Relaxed surfaces of HfGe2 (I41/amd)

Miller indices refer to the conventional cell with roughly a = 3.8 Å, c = 30.1 Å. A slab's termination, or an adsorbate's site, needn't be the most stable one. Unless it was free, the lattice is the bulk crystal's, which may come from another functional.

A (116) slab with H added as an adsorbate (32 Ge, 1 H and 16 Hf atoms), relaxed in RPBE with the first 24 atoms held:
49
Lattice="5.437 0 0 0 17.1395 0 0 0 22.4913" pbc="T T F"
Ge 4.11 7.412 6.004
Ge 2.686 15.982 6.004
Ge 1.33 2.041 6.306
Ge 4.103 2.07 6.31
Ge 2.658 5.322 6.317
Ge 0.029 10.611 6.306
Ge 2.693 10.639 6.31
Ge 4.139 13.892 6.317
Hf 5.376 4.723 6.513
Hf 1.42 13.293 6.513
Hf 1.37 7.996 6.688
Hf 5.426 16.566 6.688
Hf 2.708 3.412 8.607
Hf 4.088 11.982 8.607
Ge 4.08 0.83 8.743
Ge 1.354 6.103 8.676
Ge 2.716 9.4 8.743
Ge 0.006 14.673 8.676
Ge 1.362 0.827 8.755
Ge 5.435 9.397 8.755
Hf 4.037 6.809 8.875
Hf 2.76 15.379 8.875
Ge 5.421 3.84 9.002
Ge 1.375 12.41 9.002
Ge 4.07 5.052 10.991
Ge 2.71 13.6 10.98
Hf 0.031 2.075 11.128
Hf 1.325 10.658 11.113
Ge 2.713 8.069 11.232
Ge 4.078 16.619 11.21
Ge 2.718 2.771 11.31
Hf 1.347 5.484 11.349
Ge 5.435 8.057 11.262
Ge 4.08 11.362 11.32
Ge 1.354 16.637 11.277
Hf 5.435 14.05 11.367
Hf 2.924 0.946 13.344
Hf 4.091 9.47 13.304
Hf 4.016 4.193 13.495
Hf 2.666 12.736 13.481
Ge 1.281 3.581 13.604
Ge 5.414 6.818 13.709
Ge 2.74 6.869 13.676
Ge 5.385 12.152 13.695
Ge 1.373 15.345 13.734
Ge 4.056 15.4 13.666
Ge 0.169 1.169 13.923
Ge 1.394 10.059 13.988
H 3.68 2.459 14.459

A (116) slab with H added as an adsorbate (32 Ge, 1 H and 16 Hf atoms), relaxed in RPBE with the first 24 atoms held:
49
Lattice="5.437 0 0 0 17.1395 0 0 0 22.4913" pbc="T T F"
Ge 4.11 7.412 6.004
Ge 2.686 15.982 6.004
Ge 1.33 2.041 6.306
Ge 4.103 2.07 6.31
Ge 2.658 5.322 6.317
Ge 0.029 10.611 6.306
Ge 2.693 10.639 6.31
Ge 4.139 13.892 6.317
Hf 5.376 4.723 6.513
Hf 1.42 13.293 6.513
Hf 1.37 7.996 6.688
Hf 5.426 16.566 6.688
Hf 2.708 3.412 8.607
Hf 4.088 11.982 8.607
Ge 4.08 0.83 8.743
Ge 1.354 6.103 8.676
Ge 2.716 9.4 8.743
Ge 0.006 14.673 8.676
Ge 1.362 0.827 8.755
Ge 5.435 9.397 8.755
Hf 4.037 6.809 8.875
Hf 2.76 15.379 8.875
Ge 5.421 3.84 9.002
Ge 1.375 12.41 9.002
Ge 4.087 5.039 10.984
Ge 2.743 13.565 10.982
Hf 0.038 2.088 11.116
Hf 1.339 10.642 11.106
Ge 2.71 8.052 11.229
Ge 1.375 16.675 11.16
Ge 2.72 2.782 11.317
Ge 5.43 8.056 11.261
Ge 4.092 11.317 11.3
Ge 4.095 16.628 11.258
Hf 1.364 5.475 11.383
Hf 0.037 14.061 11.405
Hf 2.679 0.877 13.317
Hf 4.061 9.469 13.304
Hf 4.133 4.164 13.477
Hf 2.604 12.795 13.535
Ge 5.347 12.128 13.643
Ge 1.418 3.567 13.671
Ge 5.399 6.81 13.709
Ge 2.735 6.868 13.68
Ge 1.377 15.387 13.669
Ge 4.083 15.452 13.653
Ge 5.381 1.504 14.006
Ge 1.368 10.039 13.97
H 1.699 14.017 14.876

A (116) slab with H added as an adsorbate (32 Ge, 1 H and 16 Hf atoms), relaxed in RPBE with the first 24 atoms held:
49
Lattice="5.437 0 0 0 17.1395 0 0 0 22.4913" pbc="T T F"
Ge 4.11 7.412 6.004
Ge 2.686 15.982 6.004
Ge 1.33 2.041 6.306
Ge 4.103 2.07 6.31
Ge 2.658 5.322 6.317
Ge 0.029 10.611 6.306
Ge 2.693 10.639 6.31
Ge 4.139 13.892 6.317
Hf 5.376 4.723 6.513
Hf 1.42 13.293 6.513
Hf 1.37 7.996 6.688
Hf 5.426 16.566 6.688
Hf 2.708 3.412 8.607
Hf 4.088 11.982 8.607
Ge 4.08 0.83 8.743
Ge 1.354 6.103 8.676
Ge 2.716 9.4 8.743
Ge 0.006 14.673 8.676
Ge 1.362 0.827 8.755
Ge 5.435 9.397 8.755
Hf 4.037 6.809 8.875
Hf 2.76 15.379 8.875
Ge 5.421 3.84 9.002
Ge 1.375 12.41 9.002
Ge 4.127 5.021 11.005
Ge 2.702 13.614 10.987
Hf 0.022 2.077 11.105
Hf 1.32 10.661 11.117
Ge 2.743 8.099 11.161
Ge 1.348 16.628 11.244
Ge 4.069 16.628 11.231
Ge 2.705 2.79 11.313
Ge 0.019 8.052 11.274
Ge 4.071 11.351 11.323
Hf 1.415 5.5 11.394
Hf 5.423 14.045 11.385
Hf 2.688 0.908 13.298
Hf 4.085 9.443 13.322
Hf 2.64 12.722 13.475
Hf 4.052 4.22 13.556
Ge 1.366 3.556 13.657
Ge 0 6.834 13.657
Ge 2.713 6.858 13.689
Ge 5.356 12.14 13.679
Ge 1.364 15.394 13.681
Ge 4.029 15.442 13.688
Ge 5.366 1.476 13.972
Ge 1.37 10.065 14.007
H 3.096 5.467 14.839

A (116) slab (32 Ge and 16 Hf atoms), relaxed in RPBE with the first 24 atoms held:
48
Lattice="5.437 0 0 0 17.1395 0 0 0 22.4913" pbc="T T F"
Ge 4.11 7.412 6.004
Ge 2.686 15.982 6.004
Ge 1.33 2.041 6.306
Ge 4.103 2.07 6.31
Ge 2.658 5.322 6.317
Ge 0.029 10.611 6.306
Ge 2.693 10.639 6.31
Ge 4.139 13.892 6.317
Hf 5.376 4.723 6.513
Hf 1.42 13.293 6.513
Hf 1.37 7.996 6.688
Hf 5.426 16.566 6.688
Hf 2.708 3.412 8.607
Hf 4.088 11.982 8.607
Ge 4.08 0.83 8.743
Ge 1.354 6.103 8.676
Ge 2.716 9.4 8.743
Ge 0.006 14.673 8.676
Ge 1.362 0.827 8.755
Ge 5.435 9.397 8.755
Hf 4.037 6.809 8.875
Hf 2.76 15.379 8.875
Ge 5.421 3.84 9.002
Ge 1.375 12.41 9.002
Ge 4.1 5.05 10.989
Ge 2.712 13.619 10.987
Hf 0.049 2.084 11.113
Hf 1.326 10.656 11.116
Ge 2.724 8.071 11.23
Ge 4.092 16.637 11.231
Ge 2.733 2.789 11.31
Ge 0.009 8.056 11.258
Ge 4.082 11.362 11.316
Ge 1.37 16.627 11.257
Hf 1.378 5.479 11.388
Hf 0.001 14.051 11.384
Hf 2.718 0.9 13.303
Hf 4.101 9.47 13.306
Hf 4.15 4.156 13.472
Hf 2.665 12.73 13.476
Ge 1.433 3.564 13.674
Ge 5.419 6.815 13.701
Ge 2.752 6.874 13.675
Ge 5.386 12.142 13.676
Ge 1.402 15.385 13.697
Ge 4.068 15.443 13.679
Ge 5.416 1.48 13.993
Ge 1.4 10.049 13.992
